Relaxed structures from a DFT study of the etch step *Hf + *OH + HF(g) → *Hf-F + H2O(g) (HF turning OH into H2O; once the site has reacted with 1 HF) on bare monoclinic HfO2(-111)

They can include metastable forms and reference structures, such as a clean host or a free molecule. Learned potentials proposed many of the starting structures, and made any amorphous part.

A slab (FHHf36O72), relaxed in r2SCAN+rVV10 with the first 36 atoms held:
110
Lattice="11.8704 0 0 -4.9449 11.0328 0 0 0 22.5" pbc="T T F"
O 7.925 3.174 6
O 2.319 6.852 6
O -3.286 10.529 6
O 10.59 0.415 6.448
O 4.985 4.093 6.448
O -0.62 7.771 6.448
O 4.385 0.5 6.553
O -1.22 4.177 6.553
O 5.045 7.855 6.553
O 8.164 0.628 6.949
Hf 9.442 2.306 6.904
O 2.559 4.306 6.949
Hf 3.837 5.984 6.904
O -3.046 7.983 6.949
Hf -1.768 9.662 6.904
O 1.771 1.988 7.136
O 8.036 5.665 7.136
O 2.431 9.343 7.136
Hf 3.791 2.556 7.16
Hf -1.815 6.234 7.16
Hf 4.451 9.911 7.16
Hf 6.25 0.095 7.445
Hf 0.579 0.316 7.425
Hf 0.645 3.773 7.445
Hf 6.844 3.994 7.425
Hf 6.91 7.45 7.445
Hf 1.239 7.671 7.425
O 5.826 2.099 7.943
O 0.221 5.776 7.943
O 6.486 9.454 7.943
O -0.571 2.208 8.154
O 5.695 5.886 8.154
O 0.089 9.564 8.154
O 8.513 3.061 8.492
O 2.908 6.738 8.492
O -2.697 10.416 8.492
O 3.739 2.889 9.129
O -1.875 6.547 9.13
O 4.394 10.244 9.128
O 6.637 0.182 9.498
O 1.027 3.856 9.507
O 7.295 7.535 9.496
O 0.227 0.273 9.739
O 6.491 3.938 9.733
O 0.883 7.614 9.727
Hf 5.488 2.023 10.032
Hf -0.117 5.701 10.032
Hf 6.145 9.384 10.029
O 4.221 0.427 10.201
O 4.876 7.787 10.201
Hf -0.297 2.251 10.338
O -1.383 4.102 10.255
Hf 5.982 5.916 10.271
Hf 0.376 9.59 10.272
Hf 8.539 3.53 10.509
Hf 2.934 7.215 10.499
Hf -2.669 10.879 10.471
O 9.632 1.672 10.571
O 4.04 5.348 10.566
O -1.573 9.026 10.553
Hf 8.369 0.074 10.739
Hf 2.775 3.767 10.732
Hf -2.841 7.434 10.735
O 1.785 1.831 11.035
O 8.026 5.507 11.046
O 2.419 9.184 11.031
O 7.226 1.926 11.284
O 1.616 5.596 11.277
O -3.99 9.286 11.267
O 4.519 2.884 11.64
O -1.08 6.592 11.628
O 5.182 10.256 11.634
O 5.989 6.388 12.277
O 0.381 10.036 12.285
O -0.255 2.604 12.375
O 3.206 7.234 12.621
O -2.398 10.932 12.599
O 8.833 3.568 12.673
O 2.427 3.661 12.814
O -3.193 7.377 12.802
O 3.05 11.002 12.806
Hf 1.472 1.702 13.219
Hf 7.614 1.976 13.336
Hf 7.649 5.465 13.339
Hf 1.985 5.659 13.333
Hf 2.073 9.119 13.345
Hf -3.613 9.353 13.327
Hf 4.467 3.216 13.611
O 6.478 3.778 13.622
Hf -1.144 6.923 13.594
Hf 5.119 10.572 13.605
O 0.246 0.106 13.721
O 0.883 7.448 13.659
O 5.698 1.459 13.833
O 0.066 5.127 13.822
O 6.353 8.809 13.802
Hf 5.061 7.147 13.867
Hf -0.516 10.812 13.878
Hf -1.306 3.542 14.025
O 9.483 1.5 14.145
O 3.852 5.259 14.22
O -1.746 8.966 14.216
O 3.273 1.661 14.309
O -2.365 5.449 14.259
O 3.926 9.032 14.321
O 0.524 2.643 14.812
O 6.57 6.275 14.77
O 0.994 9.947 14.775
H 0.483 2.401 15.739
F 10.167 3.438 15.915

A slab (FHHf36O72), relaxed in r2SCAN+rVV10 with the first 36 atoms held:
110
Lattice="11.8704 0 0 -4.9449 11.0328 0 0 0 25" pbc="T T F"
O 7.925 3.174 6
O 2.319 6.852 6
O -3.286 10.529 6
O 10.59 0.415 6.448
O 4.985 4.093 6.448
O -0.62 7.771 6.448
O 4.385 0.5 6.553
O -1.22 4.177 6.553
O 5.045 7.855 6.553
O 8.164 0.628 6.949
Hf 9.442 2.306 6.904
O 2.559 4.306 6.949
Hf 3.837 5.984 6.904
O -3.046 7.983 6.949
Hf -1.768 9.662 6.904
O 1.771 1.988 7.136
O 8.036 5.665 7.136
O 2.431 9.343 7.136
Hf 3.791 2.556 7.16
Hf -1.815 6.234 7.16
Hf 4.451 9.911 7.16
Hf 6.25 0.095 7.445
Hf 0.579 0.316 7.425
Hf 0.645 3.773 7.445
Hf 6.844 3.994 7.425
Hf 6.91 7.45 7.445
Hf 1.239 7.671 7.425
O 5.826 2.099 7.943
O 0.221 5.776 7.943
O 6.486 9.454 7.943
O -0.571 2.208 8.154
O 5.695 5.886 8.154
O 0.089 9.564 8.154
O 8.513 3.061 8.492
O 2.908 6.738 8.492
O -2.697 10.416 8.492
O 3.73 2.898 9.134
O -1.877 6.558 9.123
O 4.395 10.237 9.135
O 6.638 0.174 9.501
O 1.028 3.834 9.498
O 7.29 7.542 9.492
O 0.234 0.267 9.729
O 6.492 3.939 9.73
O 0.888 7.624 9.729
Hf 5.477 2.029 10.032
Hf -0.099 5.699 10.042
Hf 6.138 9.371 10.035
O 4.219 0.431 10.204
O 4.87 7.786 10.224
Hf -0.294 2.231 10.279
O -1.375 4.101 10.257
Hf 5.987 5.922 10.271
Hf 0.379 9.591 10.276
O 9.627 1.665 10.539
Hf 8.533 3.532 10.485
Hf 2.918 7.187 10.528
Hf -2.666 10.881 10.474
O 4.058 5.348 10.579
O -1.575 9.042 10.554
Hf 8.371 0.069 10.748
Hf -2.839 7.438 10.728
Hf 2.763 3.792 10.759
O 8.038 5.511 11.033
O 1.775 1.835 11.065
O 2.427 9.177 11.064
O 7.219 1.916 11.283
O 1.627 5.59 11.252
O -3.988 9.282 11.28
O 4.512 2.889 11.642
O -1.092 6.632 11.591
O 5.201 10.268 11.651
O -0.298 2.529 12.329
O 6.045 6.436 12.266
O 0.395 10.045 12.294
O 8.848 3.55 12.6
O -2.397 10.942 12.606
O 3.18 7.219 12.679
O -3.164 7.36 12.827
O 3.094 11.022 12.838
O 2.406 3.661 12.852
Hf 1.497 1.708 13.239
Hf 7.607 1.98 13.334
Hf 7.665 5.476 13.349
Hf -3.597 9.362 13.337
Hf 2.074 9.095 13.351
O -0.034 5.065 13.472
Hf 1.994 5.636 13.514
Hf 4.49 3.226 13.608
O 6.519 3.778 13.603
Hf -1.141 6.869 13.566
Hf 5.14 10.576 13.624
O 0.84 7.436 13.675
O 0.255 0.141 13.751
Hf -1.278 3.494 13.779
O 6.366 8.842 13.812
O 5.715 1.461 13.862
Hf 5.077 7.138 13.851
Hf -0.508 10.799 13.896
O 4.063 5.228 14.078
O 9.482 1.609 14.241
O -1.742 8.981 14.217
O 3.267 1.667 14.322
O -2.347 5.339 14.332
O 3.945 9.039 14.315
O 6.619 6.302 14.768
O 1.005 9.938 14.783
O 0.399 2.711 14.851
H 0.905 3.4 15.317
F 1.739 5.189 15.415

A slab (F2H2Hf36O72), relaxed in r2SCAN+rVV10 with the first 36 atoms held:
112
Lattice="11.8704 0 0 -4.9449 11.0328 0 0 0 25" pbc="T T F"
O 7.925 3.174 6
O 2.319 6.852 6
O -3.286 10.529 6
O 10.59 0.415 6.448
O 4.985 4.093 6.448
O -0.62 7.771 6.448
O 4.385 0.5 6.553
O -1.22 4.177 6.553
O 5.045 7.855 6.553
O 8.164 0.628 6.949
Hf 9.442 2.306 6.904
O 2.559 4.306 6.949
Hf 3.837 5.984 6.904
O -3.046 7.983 6.949
Hf -1.768 9.662 6.904
O 1.771 1.988 7.136
O 8.036 5.665 7.136
O 2.431 9.343 7.136
Hf 3.791 2.556 7.16
Hf -1.815 6.234 7.16
Hf 4.451 9.911 7.16
Hf 6.25 0.095 7.445
Hf 0.579 0.316 7.425
Hf 0.645 3.773 7.445
Hf 6.844 3.994 7.425
Hf 6.91 7.45 7.445
Hf 1.239 7.671 7.425
O 5.826 2.099 7.943
O 0.221 5.776 7.943
O 6.486 9.454 7.943
O -0.571 2.208 8.154
O 5.695 5.886 8.154
O 0.089 9.564 8.154
O 8.513 3.061 8.492
O 2.908 6.738 8.492
O -2.697 10.416 8.492
O 3.732 2.913 9.133
O -1.868 6.572 9.12
O 4.4 10.257 9.138
O 6.647 0.177 9.502
O 1.032 3.836 9.497
O 7.291 7.546 9.491
O 0.236 0.273 9.734
O 6.487 3.942 9.73
O 0.89 7.627 9.735
Hf 5.475 2.031 10.029
Hf -0.093 5.698 10.041
Hf 6.129 9.38 10.048
O 4.218 0.431 10.172
O -1.384 4.105 10.216
O 4.862 7.788 10.198
Hf -0.297 2.239 10.276
Hf 5.985 5.935 10.267
Hf 0.39 9.6 10.277
Hf 8.529 3.544 10.472
Hf 2.916 7.19 10.532
Hf -2.657 10.876 10.466
O 9.637 1.675 10.572
O 4.061 5.353 10.594
O -1.556 9.035 10.575
Hf -2.835 7.434 10.719
Hf 8.387 0.067 10.766
Hf 2.763 3.807 10.762
O 8.027 5.522 11.016
O 1.786 1.838 11.05
O 2.433 9.183 11.067
O 7.219 1.918 11.277
O 1.621 5.591 11.254
O -3.974 9.28 11.262
O 4.495 2.874 11.646
O -1.11 6.567 11.61
O 5.184 10.239 11.674
O -0.248 2.653 12.318
O 6.055 6.497 12.257
O 0.429 10.115 12.281
O 8.846 3.591 12.573
O -2.341 10.954 12.588
O 3.2 7.228 12.68
O -3.16 7.372 12.816
O 8.054 0.007 12.866
O 2.401 3.681 12.877
Hf 1.534 1.706 13.172
Hf 7.59 2.006 13.317
Hf 7.66 5.5 13.327
Hf 2.09 9.114 13.339
Hf -3.592 9.366 13.307
O 0.258 0.161 13.483
O 6.509 3.801 13.546
O 0.826 7.475 13.549
Hf 4.488 3.24 13.609
Hf 2.014 5.673 13.551
Hf -1.134 6.89 13.574
Hf -1.321 3.523 13.75
O 0.008 5.07 13.667
Hf 5.147 10.594 13.694
O 5.714 1.487 13.909
Hf 5.087 7.161 13.861
O 6.398 8.873 13.878
Hf -0.494 10.812 13.893
O 4.089 5.229 14.066
O 9.452 1.701 14.203
O -1.731 8.985 14.199
O 3.245 1.676 14.332
O -2.364 5.352 14.311
O 3.955 9.036 14.32
O 6.622 6.3 14.763
O 1.007 9.927 14.776
O 0.229 2.441 14.939
H -0.46 1.108 15.534
F 1.881 5.631 15.489
H 0.718 2.973 15.582
F 10.97 0.262 15.78

A slab (F2H2Hf36O72), relaxed in r2SCAN+rVV10 with the first 36 atoms held:
112
Lattice="11.8704 0 0 -4.9449 11.0328 0 0 0 25" pbc="T T F"
O 7.925 3.174 6
O 2.319 6.852 6
O -3.286 10.529 6
O 10.59 0.415 6.448
O 4.985 4.093 6.448
O -0.62 7.771 6.448
O 4.385 0.5 6.553
O -1.22 4.177 6.553
O 5.045 7.855 6.553
O 8.164 0.628 6.949
Hf 9.442 2.306 6.904
O 2.559 4.306 6.949
Hf 3.837 5.984 6.904
O -3.046 7.983 6.949
Hf -1.768 9.662 6.904
O 1.771 1.988 7.136
O 8.036 5.665 7.136
O 2.431 9.343 7.136
Hf 3.791 2.556 7.16
Hf -1.815 6.234 7.16
Hf 4.451 9.911 7.16
Hf 6.25 0.095 7.445
Hf 0.579 0.316 7.425
Hf 0.645 3.773 7.445
Hf 6.844 3.994 7.425
Hf 6.91 7.45 7.445
Hf 1.239 7.671 7.425
O 5.826 2.099 7.943
O 0.221 5.776 7.943
O 6.486 9.454 7.943
O -0.571 2.208 8.154
O 5.695 5.886 8.154
O 0.089 9.564 8.154
O 8.513 3.061 8.492
O 2.908 6.738 8.492
O -2.697 10.416 8.492
O 3.732 2.911 9.134
O -1.869 6.57 9.12
O 4.399 10.254 9.138
O 6.646 0.176 9.502
O 1.031 3.836 9.497
O 7.291 7.545 9.491
O 0.235 0.271 9.734
O 6.487 3.941 9.73
O 0.89 7.626 9.735
Hf 5.475 2.03 10.029
Hf -0.094 5.698 10.041
Hf 6.129 9.38 10.048
O 4.219 0.431 10.177
O -1.383 4.105 10.222
O 4.862 7.787 10.201
Hf -0.297 2.238 10.276
Hf 5.985 5.933 10.267
Hf 0.389 9.598 10.277
Hf 8.529 3.542 10.473
Hf 2.916 7.189 10.533
Hf -2.658 10.876 10.466
O 9.635 1.674 10.568
O 4.06 5.352 10.593
O -1.559 9.036 10.569
Hf -2.836 7.435 10.719
Hf 8.386 0.065 10.766
Hf 2.763 3.806 10.762
O 1.785 1.838 11.05
O 8.028 5.521 11.017
O 2.432 9.181 11.067
O 7.219 1.917 11.279
O 1.621 5.59 11.255
O -3.975 9.28 11.263
O 4.497 2.876 11.646
O -1.105 6.58 11.607
O 5.185 10.241 11.675
O -0.253 2.637 12.317
O 6.053 6.49 12.258
O 0.423 10.099 12.285
O 8.842 3.588 12.575
O -2.345 10.952 12.588
O 3.194 7.226 12.682
O -3.161 7.37 12.816
O 8.05 0.002 12.866
O 2.401 3.677 12.873
Hf 1.531 1.703 13.174
Hf 7.588 2.002 13.318
Hf 7.66 5.497 13.329
Hf 2.088 9.109 13.344
Hf -3.593 9.365 13.31
O 0.258 0.159 13.499
Hf 2.009 5.663 13.549
Hf 4.486 3.238 13.61
O 6.508 3.798 13.555
O -0.003 5.066 13.628
Hf -1.135 6.883 13.573
O 0.831 7.464 13.586
Hf -1.321 3.518 13.747
Hf 5.145 10.592 13.695
O 5.711 1.482 13.903
Hf 5.086 7.159 13.86
O 6.395 8.869 13.874
Hf -0.497 10.807 13.894
O 4.085 5.231 14.069
O 9.452 1.694 14.203
O -1.735 8.986 14.203
O 3.245 1.674 14.332
O -2.364 5.351 14.315
O 3.953 9.034 14.324
O 6.622 6.3 14.763
O 1.006 9.929 14.779
O 0.236 2.46 14.935
F 1.839 5.503 15.481
H -0.468 1.101 15.553
H 0.727 3.011 15.561
F 10.964 0.259 15.797

A slab (F2H2Hf36O72), relaxed in r2SCAN+rVV10 with the first 36 atoms held:
112
Lattice="11.8704 0 0 -4.9449 11.0328 0 0 0 25" pbc="T T F"
O 7.925 3.174 6
O 2.319 6.852 6
O -3.286 10.529 6
O 10.59 0.415 6.448
O 4.985 4.093 6.448
O -0.62 7.771 6.448
O 4.385 0.5 6.553
O -1.22 4.177 6.553
O 5.045 7.855 6.553
O 8.164 0.628 6.949
Hf 9.442 2.306 6.904
O 2.559 4.306 6.949
Hf 3.837 5.984 6.904
O -3.046 7.983 6.949
Hf -1.768 9.662 6.904
O 1.771 1.988 7.136
O 8.036 5.665 7.136
O 2.431 9.343 7.136
Hf 3.791 2.556 7.16
Hf -1.815 6.234 7.16
Hf 4.451 9.911 7.16
Hf 6.25 0.095 7.445
Hf 0.579 0.316 7.425
Hf 0.645 3.773 7.445
Hf 6.844 3.994 7.425
Hf 6.91 7.45 7.445
Hf 1.239 7.671 7.425
O 5.826 2.099 7.943
O 0.221 5.776 7.943
O 6.486 9.454 7.943
O -0.571 2.208 8.154
O 5.695 5.886 8.154
O 0.089 9.564 8.154
O 8.513 3.061 8.492
O 2.908 6.738 8.492
O -2.697 10.416 8.492
O 3.732 2.913 9.134
O -1.868 6.571 9.12
O 4.4 10.256 9.138
O 6.646 0.176 9.502
O 1.032 3.836 9.497
O 7.291 7.546 9.49
O 0.236 0.272 9.734
O 6.487 3.941 9.73
O 0.89 7.626 9.735
Hf 5.475 2.03 10.029
Hf -0.093 5.698 10.041
Hf 6.129 9.38 10.048
O 4.218 0.431 10.174
O -1.384 4.105 10.218
O 4.862 7.787 10.198
Hf -0.297 2.239 10.276
Hf 5.985 5.934 10.267
Hf 0.39 9.599 10.277
Hf 8.529 3.543 10.472
Hf 2.916 7.189 10.533
Hf -2.657 10.876 10.465
O 9.636 1.675 10.571
O 4.06 5.353 10.593
O -1.557 9.035 10.572
Hf -2.835 7.435 10.718
Hf 8.387 0.066 10.766
Hf 2.763 3.807 10.762
O 1.786 1.838 11.05
O 8.027 5.521 11.017
O 2.433 9.182 11.067
O 7.219 1.917 11.278
O 1.621 5.59 11.254
O -3.974 9.279 11.262
O 4.495 2.874 11.647
O -1.108 6.573 11.608
O 5.184 10.239 11.675
O -0.25 2.648 12.317
O 6.054 6.495 12.257
O 0.426 10.108 12.283
O 8.844 3.591 12.573
O -2.341 10.952 12.587
O 3.198 7.227 12.681
O -3.161 7.371 12.816
O 8.053 0.006 12.867
O 2.401 3.679 12.876
Hf 1.534 1.704 13.172
Hf 7.588 2.005 13.317
Hf 7.661 5.499 13.326
Hf 2.09 9.112 13.341
Hf -3.592 9.365 13.308
O 0.258 0.16 13.483
O 6.507 3.8 13.549
Hf 4.487 3.239 13.61
O 0.004 5.068 13.649
Hf 2.012 5.669 13.551
Hf -1.134 6.887 13.573
O 0.829 7.471 13.565
Hf -1.322 3.52 13.748
Hf 5.147 10.594 13.696
O 5.713 1.486 13.907
Hf 5.087 7.16 13.861
O 6.398 8.872 13.878
Hf -0.495 10.809 13.893
O 4.087 5.23 14.069
O 9.452 1.7 14.202
O -1.732 8.985 14.2
O 3.245 1.674 14.332
O -2.363 5.352 14.312
O 3.955 9.035 14.322
O 6.624 6.3 14.762
O 1.007 9.927 14.777
O 0.23 2.444 14.938
H -0.458 1.114 15.532
F 1.86 5.576 15.487
H 0.718 2.978 15.579
F 10.973 0.267 15.779

A slab (F2Hf36O71), relaxed in r2SCAN+rVV10 with the first 36 atoms held:
109
Lattice="11.8704 0 0 -4.9449 11.0328 0 0 0 25" pbc="T T F"
O 7.92 3.17 6
O 2.32 6.85 6
O -3.29 10.53 6
O 10.59 0.42 6.45
O 4.99 4.09 6.45
O -0.62 7.77 6.45
O 4.38 0.5 6.55
O -1.22 4.18 6.55
O 5.04 7.85 6.55
Hf 9.44 2.31 6.9
Hf 3.84 5.98 6.9
Hf -1.77 9.66 6.9
O 8.16 0.63 6.95
O 2.56 4.31 6.95
O -3.05 7.98 6.95
O 1.77 1.99 7.14
O 8.04 5.67 7.14
O 2.43 9.34 7.14
Hf 3.79 2.56 7.16
Hf -1.81 6.23 7.16
Hf 4.45 9.91 7.16
Hf 6.25 0.09 7.45
Hf 0.58 0.32 7.42
Hf 0.65 3.77 7.45
Hf 6.84 3.99 7.42
Hf 6.91 7.45 7.45
Hf 1.24 7.67 7.42
O 5.83 2.1 7.94
O 0.22 5.78 7.94
O 6.49 9.45 7.94
O -0.57 2.21 8.15
O 5.69 5.89 8.15
O 0.09 9.56 8.15
O 8.51 3.06 8.49
O 2.91 6.74 8.49
O -2.7 10.42 8.49
O 3.74 2.911 9.118
O -1.863 6.581 9.132
O 4.395 10.263 9.135
O 6.644 0.177 9.501
O 1.033 3.858 9.497
O 7.3 7.544 9.499
O 0.23 0.272 9.73
O 6.479 3.945 9.73
O 0.896 7.631 9.734
Hf 5.503 2.021 10.039
Hf -0.12 5.705 10.027
Hf 6.139 9.389 10.027
O 4.213 0.423 10.148
O -1.39 4.111 10.191
O 4.87 7.791 10.167
Hf -0.306 2.254 10.283
Hf 5.991 5.926 10.285
Hf 0.379 9.603 10.274
Hf 8.514 3.535 10.492
Hf 2.94 7.234 10.499
Hf -2.66 10.878 10.467
O 9.65 1.676 10.566
O 4.056 5.352 10.619
O -1.561 9.028 10.59
Hf 2.776 3.774 10.715
Hf -2.845 7.427 10.748
Hf 8.365 0.108 10.777
O 1.756 1.83 11.047
O 8.036 5.518 11.032
O 2.43 9.209 11.067
O 7.229 1.927 11.279
O 1.62 5.611 11.268
O -3.982 9.283 11.279
O 4.427 2.791 11.61
O -1.076 6.566 11.641
O 5.186 10.248 11.648
O -0.231 2.738 12.318
O 6.065 6.537 12.258
O 0.426 10.145 12.276
O 8.913 3.568 12.573
O 3.234 7.262 12.616
O -2.362 10.957 12.589
O 2.419 3.687 12.814
O -3.165 7.365 12.84
O 8.047 0.057 12.88
O 6.386 3.87 13.149
Hf 1.511 1.725 13.193
Hf 2.002 5.688 13.318
Hf 2.105 9.167 13.34
Hf -3.575 9.365 13.325
Hf 7.666 5.451 13.365
Hf 7.631 2.085 13.452
O 0.285 0.148 13.647
Hf 4.472 3.273 13.555
Hf -1.113 6.918 13.599
O 0.897 7.484 13.619
Hf 5.169 10.595 13.611
Hf -1.315 3.493 13.836
Hf 5.09 7.182 13.85
O 5.712 1.568 13.924
O 0.114 5.119 13.874
O 6.412 8.848 13.899
Hf -0.488 10.868 13.877
O 9.704 1.552 14.116
O 3.875 5.286 14.187
O -1.703 8.993 14.197
O 3.252 1.694 14.292
O -2.295 5.392 14.264
O 3.954 9.049 14.311
F 0.4 2.609 14.788
O 6.553 6.219 14.768
O 1.014 9.986 14.769
F 8.079 3.291 15.023

A slab (F2Hf36O71), relaxed in r2SCAN+rVV10 with the first 36 atoms held:
109
Lattice="11.8704 0 0 -4.9449 11.0328 0 0 0 25" pbc="T T F"
O 7.92 3.17 6
O 2.32 6.85 6
O -3.29 10.53 6
O 10.59 0.42 6.45
O 4.99 4.09 6.45
O -0.62 7.77 6.45
O 4.38 0.5 6.55
O -1.22 4.18 6.55
O 5.04 7.85 6.55
Hf 9.44 2.31 6.9
Hf 3.84 5.98 6.9
Hf -1.77 9.66 6.9
O 8.16 0.63 6.95
O 2.56 4.31 6.95
O -3.05 7.98 6.95
O 1.77 1.99 7.14
O 8.04 5.67 7.14
O 2.43 9.34 7.14
Hf 3.79 2.56 7.16
Hf -1.81 6.23 7.16
Hf 4.45 9.91 7.16
Hf 6.25 0.09 7.45
Hf 0.58 0.32 7.42
Hf 0.65 3.77 7.45
Hf 6.84 3.99 7.42
Hf 6.91 7.45 7.45
Hf 1.24 7.67 7.42
O 5.83 2.1 7.94
O 0.22 5.78 7.94
O 6.49 9.45 7.94
O -0.57 2.21 8.15
O 5.69 5.89 8.15
O 0.09 9.56 8.15
O 8.51 3.06 8.49
O 2.91 6.74 8.49
O -2.7 10.42 8.49
O 3.739 2.891 9.129
O -1.873 6.548 9.132
O 4.396 10.244 9.127
O 6.636 0.182 9.5
O 1.029 3.856 9.507
O 7.296 7.534 9.499
O 0.228 0.274 9.738
O 6.49 3.939 9.731
O 0.883 7.614 9.728
Hf 5.489 2.025 10.032
Hf -0.117 5.703 10.032
Hf 6.146 9.385 10.029
O 4.221 0.427 10.196
O -1.383 4.103 10.25
O 4.876 7.789 10.198
Hf -0.3 2.249 10.334
Hf 5.983 5.918 10.27
Hf 0.376 9.589 10.271
Hf 8.538 3.531 10.505
Hf 2.934 7.217 10.497
O -1.573 9.024 10.549
Hf -2.668 10.875 10.468
O 9.629 1.672 10.563
O 4.041 5.349 10.566
Hf 8.37 0.074 10.739
Hf 2.776 3.772 10.733
Hf -2.84 7.433 10.737
O 1.789 1.828 11.039
O 8.027 5.506 11.047
O 2.42 9.185 11.029
O 7.225 1.928 11.284
O 1.617 5.596 11.278
O -3.989 9.287 11.268
O 4.516 2.885 11.639
O -1.077 6.589 11.632
O 5.183 10.257 11.633
O 5.992 6.396 12.273
O 0.382 10.04 12.283
O -0.261 2.595 12.362
O 3.209 7.237 12.619
O -2.394 10.929 12.595
O 8.84 3.568 12.672
O 2.421 3.663 12.816
O -3.191 7.38 12.803
O 3.049 11.003 12.805
Hf 1.477 1.702 13.197
Hf 7.615 1.977 13.335
Hf 7.649 5.468 13.336
Hf 1.988 5.661 13.335
Hf 2.075 9.12 13.343
Hf -3.61 9.357 13.329
Hf 4.467 3.218 13.612
O 6.48 3.78 13.611
Hf -1.14 6.924 13.598
Hf 5.123 10.577 13.606
O 0.248 0.12 13.709
O 0.883 7.446 13.653
O 5.699 1.462 13.839
O 0.08 5.111 13.843
O 6.358 8.816 13.804
Hf 5.063 7.152 13.866
Hf -0.514 10.814 13.879
Hf -1.31 3.54 14.017
O 9.49 1.503 14.13
O 3.858 5.261 14.212
O -2.358 5.444 14.245
O -1.741 8.964 14.211
O 3.268 1.667 14.294
O 3.929 9.034 14.317
F 0.528 2.621 14.77
O 6.572 6.277 14.766
O 0.995 9.945 14.772
F 10.156 3.432 15.886

A slab (F2Hf36O71), relaxed in r2SCAN+rVV10 with the first 36 atoms held:
109
Lattice="11.8704 0 0 -4.9449 11.0328 0 0 0 25" pbc="T T F"
O 7.925 3.174 6
O 2.319 6.852 6
O -3.286 10.529 6
O 10.59 0.415 6.448
O 4.985 4.093 6.448
O -0.62 7.771 6.448
O 4.385 0.5 6.553
O -1.22 4.177 6.553
O 5.045 7.855 6.553
O 8.164 0.628 6.949
Hf 9.442 2.306 6.904
O 2.559 4.306 6.949
Hf 3.837 5.984 6.904
O -3.046 7.983 6.949
Hf -1.768 9.662 6.904
O 1.771 1.988 7.136
O 8.036 5.665 7.136
O 2.431 9.343 7.136
Hf 3.791 2.556 7.16
Hf -1.815 6.234 7.16
Hf 4.451 9.911 7.16
Hf 6.25 0.095 7.445
Hf 0.579 0.316 7.425
Hf 0.645 3.773 7.445
Hf 6.844 3.994 7.425
Hf 6.91 7.45 7.445
Hf 1.239 7.671 7.425
O 5.826 2.099 7.943
O 0.221 5.776 7.943
O 6.486 9.454 7.943
O -0.571 2.208 8.154
O 5.695 5.886 8.154
O 0.089 9.564 8.154
O 8.513 3.061 8.492
O 2.908 6.738 8.492
O -2.697 10.416 8.492
O 3.73 2.903 9.135
O -1.863 6.586 9.121
O 4.403 10.265 9.132
O 6.643 0.189 9.498
O 1.037 3.846 9.502
O 7.298 7.545 9.493
O 0.24 0.278 9.728
O 6.487 3.943 9.732
O 0.882 7.625 9.74
Hf 5.479 2.032 10.028
Hf -0.098 5.699 10.04
Hf 6.142 9.379 10.029
O 4.212 0.428 10.164
O -1.389 4.101 10.172
O 4.87 7.795 10.177
Hf -0.299 2.248 10.271
Hf 5.975 5.936 10.284
Hf 0.388 9.601 10.289
Hf 8.532 3.548 10.482
Hf 2.919 7.213 10.514
Hf -2.658 10.881 10.472
O 9.644 1.678 10.579
O 4.051 5.351 10.577
O -1.55 9.025 10.62
Hf 8.37 0.081 10.749
Hf -2.842 7.425 10.726
Hf 2.765 3.801 10.766
O 8.012 5.521 11.035
O 2.438 9.204 11.045
O 1.772 1.834 11.069
O 7.224 1.928 11.286
O 1.624 5.597 11.274
O -3.982 9.292 11.271
O 4.5 2.867 11.642
O -1.168 6.469 11.615
O 5.202 10.263 11.642
O -0.235 2.734 12.308
O 6.019 6.479 12.283
O 0.466 10.204 12.268
O 8.891 3.572 12.585
O 3.268 7.251 12.594
O -2.373 10.961 12.602
O -3.167 7.385 12.825
O 8.07 0.023 12.854
O 2.406 3.695 12.868
Hf 1.531 1.738 13.206
O 0.775 7.534 13.207
Hf 7.63 2.01 13.333
Hf 7.646 5.516 13.343
Hf -3.592 9.375 13.321
Hf 2.096 9.104 13.353
O 6.531 3.798 13.542
Hf 2.039 5.752 13.462
Hf 4.505 3.232 13.601
Hf -1.131 6.929 13.559
Hf 5.164 10.595 13.607
O 0.261 0.183 13.673
Hf -1.275 3.544 13.793
O 6.388 8.866 13.843
O 5.757 1.487 13.94
O 0.097 5.174 13.899
Hf 5.03 7.156 13.904
Hf -0.478 10.829 13.877
O 4.067 5.186 14.064
O 9.529 1.693 14.244
O -1.72 8.982 14.19
O 3.273 1.676 14.309
O -2.347 5.35 14.283
O 3.981 9.082 14.288
F 0.374 2.63 14.786
O 6.605 6.31 14.779
O 0.983 9.882 14.774
F 2.452 6.883 15.081
